Relaxed surfaces of Ni4Al3Si (Im-3m)

Miller indices refer to the conventional cell with roughly a = 5.7 Å. A slab's termination, or an adsorbate's site, needn't be the most stable one. Unless it was free, the lattice is the bulk crystal's, which may come from another functional.

A (211) slab (12 Al, 16 Ni and 4 Si atoms), relaxed in RPBE:
32
Lattice="5.0068 0 0 0 8.176 0 0 0 23.4208" pbc="T T F"
Al 4.958 6.124 7.069
Ni 2.435 6.246 7.283
Al 3.346 4.096 8.006
Si 3.366 8.127 8.241
Ni 0.834 4.17 8.34
Ni 0.816 8.106 8.276
Al 1.783 2.021 9.072
Ni 4.295 2.031 9.202
Al 1.635 6.129 9.51
Ni 4.136 6.088 9.535
Ni 2.605 4.025 10.465
Si 0.036 4.082 10.52
Ni 2.493 0.009 10.602
Al 4.996 0.01 10.566
Ni 0.958 2.111 11.523
Al 3.446 2.035 11.604
Al 3.23 6.123 11.816
Ni 0.71 6.199 11.898
Ni 4.183 4.097 12.819
Al 1.679 4.098 12.855
Si 1.633 8.17 12.901
Ni 4.071 8.113 12.956
Al 0.034 2.041 13.911
Ni 2.54 2 13.885
Ni 2.381 6.119 14.219
Al 4.893 6.109 14.349
Ni 0.835 0.082 15.081
Ni 0.853 4.018 15.144
Si 3.31 4.039 15.179
Al 3.33 0.008 15.415
Ni 4.241 2.158 16.138
Al 1.718 2.036 16.351

A (211) slab with Cl added as an adsorbate (24 Al, 1 Cl, 32 Ni and 8 Si atoms), relaxed in RPBE with the first 36 atoms held:
65
Lattice="5.0068 8.176 0 -5.0068 8.176 0 0 0 23.4208" pbc="T T F"
Al -0.049 6.124 5.819
Al -0.049 14.3 5.819
Ni -2.572 6.246 6.033
Ni 2.435 6.246 6.033
Al -1.661 4.096 6.756
Al -1.661 12.272 6.756
Ni -4.19 8.106 7.026
Si -1.641 8.127 6.991
Ni 0.816 8.106 7.026
Si 3.366 8.127 6.991
Ni 0.834 4.17 7.09
Ni 0.834 12.346 7.09
Al -3.224 10.197 7.822
Al 1.783 10.197 7.822
Ni -0.712 2.031 7.952
Ni -0.712 10.207 7.952
Al -3.372 6.129 8.26
Ni -0.871 6.088 8.285
Al 1.635 6.129 8.26
Ni -0.871 14.264 8.285
Ni -2.402 4.025 9.215
Ni -2.402 12.201 9.215
Si 0.036 4.082 9.27
Al -0.01 8.186 9.316
Al 4.996 8.186 9.316
Si 0.036 12.258 9.27
Ni -2.514 8.185 9.352
Ni 2.493 8.185 9.352
Ni 0.958 2.111 10.273
Ni 0.958 10.287 10.273
Al -1.561 10.211 10.354
Al 3.446 10.211 10.354
Al -1.777 6.123 10.566
Al 3.23 6.123 10.566
Ni 0.71 6.199 10.648
Ni 0.71 14.375 10.648
Ni -0.81 12.269 11.537
Ni -0.806 4.092 11.557
Al 1.696 4.087 11.594
Si -3.359 8.181 11.647
Si 1.64 8.174 11.646
Al 1.688 12.266 11.603
Ni -0.926 8.125 11.682
Ni 4.085 8.112 11.712
Al 0.026 2.038 12.647
Ni 2.539 10.167 12.628
Ni -2.472 10.18 12.74
Al 0.027 10.224 12.695
Ni -2.621 6.108 12.952
Ni 2.382 6.112 12.956
Al -0.109 6.087 13.102
Al -0.108 14.291 13.096
Ni 0.837 8.235 13.813
Ni -4.171 8.269 13.833
Si -1.698 4.043 13.916
Ni 0.876 3.983 13.884
Si -1.66 12.218 13.875
Ni 0.86 12.21 13.889
Al -1.671 8.168 14.1
Al 3.324 8.166 14.166
Ni -0.811 2.151 14.858
Ni -0.763 10.331 14.951
Al 1.698 10.204 15.08
Al -3.397 10.185 15.198
Cl -2.11 10.282 17.023
